Relaxed crystal structures

Tl2NiTe2 (Pbam), relaxed in r2SCAN+rVV10:
{"group": "Pbam", "cell": {"a": 6.035, "b": 12.08, "c": 3.8}, "sites": [["Tl", "4g", 0.1507, 0.3534, 0], ["Ni", "2a", 0, 0, 0], ["Te", "4h", 0.176, 0.107, 0.5]]}

Pt2SnTe2 (P63/mmc), relaxed in r2SCAN+rVV10:
{"group": "P6_3/mmc", "cell": {"a": 4.062, "c": 16.039}, "sites": [["Pt", "4e", 0, 0, 0.1621], ["Sn", "2c", "1/3", "2/3", 0.25], ["Te", "4f", "2/3", "1/3", 0.0794]]}

Rh2SnTe2 (P63/mmc), relaxed in r2SCAN+rVV10:
{"group": "P6_3/mmc", "cell": {"a": 3.893, "c": 16.758}, "sites": [["Rh", "4e", 0, 0, 0.1624], ["Sn", "2c", "1/3", "2/3", 0.25], ["Te", "4f", "2/3", "1/3", 0.0818]]}

Rh2GeTe2 (P-3m1), relaxed in r2SCAN+rVV10:
{"group": "P-3m1", "cell": {"a": 3.909, "c": 8.003}, "sites": [["Ge", "1a", 0, 0, 0], ["Rh", "2d", "1/3", "2/3", 0.1235], ["Te", "2d", "2/3", "1/3", 0.314]]}

Rh2GeTe2 (P63/mmc), relaxed in r2SCAN+rVV10:
{"group": "P6_3/mmc", "cell": {"a": 3.785, "c": 16.617}, "sites": [["Rh", "4e", 0, 0, 0.169], ["Ge", "2c", "1/3", "2/3", 0.25], ["Te", "4f", "2/3", "1/3", 0.083]]}

Rh2SbTe2 (C2/m), relaxed in r2SCAN+rVV10:
{"group": "C2/m", "cell": {"a": 12.857, "b": 4.043, "c": 8.501, "beta": 97.67}, "sites": [["Rh", "4i", 0.8545, 0, 0.172], ["Rh", "4i", 0.6689, 0, 0.3283], ["Te", "4i", 0.8664, 0, 0.4851], ["Sb", "4i", 0.2115, 0, 0.1355], ["Te", "4i", 0.4813, 0, 0.166]]}

Rh2SbTe2 (C2/m), relaxed in r2SCAN+rVV10:
{"group": "C2/m", "cell": {"a": 13.026, "b": 3.988, "c": 8.492, "beta": 97.73}, "sites": [["Rh", "4i", 0.8523, 0, 0.1714], ["Rh", "4i", 0.661, 0, 0.333], ["Te", "4i", 0.873, 0, 0.4801], ["Te", "4i", 0.2021, 0, 0.141], ["Sb", "4i", 0.4791, 0, 0.163]]}

Rh2SiTe2 (C2/m), relaxed in r2SCAN+rVV10:
{"group": "C2/m", "cell": {"a": 12.957, "b": 3.772, "c": 8.376, "beta": 99.27}, "sites": [["Rh", "4i", 0.8437, 0, 0.1586], ["Rh", "4i", 0.6746, 0, 0.3083], ["Te", "4i", 0.8625, 0, 0.4866], ["Si", "4i", 0.2199, 0, 0.1232], ["Te", "4i", 0.4827, 0, 0.1593]]}

Rh2SbTe2 (R3m), relaxed in r2SCAN+rVV10:
{"group": "R3m", "cell": {"a": 3.926, "c": 25.644}, "sites": [["Rh", "3a", 0, 0, 0], ["Rh", "3a", 0, 0, 0.1094], ["Sb", "3a", 0, 0, 0.3878], ["Te", "3a", 0, 0, 0.6125], ["Te", "3a", 0, 0, 0.8299]]}

Pt2SnTe2 (C2/m), relaxed in r2SCAN+rVV10:
{"group": "C2/m", "cell": {"a": 12.841, "b": 4.187, "c": 8.635, "beta": 95.79}, "sites": [["Pt", "4i", 0.8548, 0, 0.168], ["Pt", "4i", 0.6665, 0, 0.3283], ["Te", "4i", 0.8715, 0, 0.4864], ["Sn", "4i", 0.211, 0, 0.1357], ["Te", "4i", 0.4812, 0, 0.1638]]}
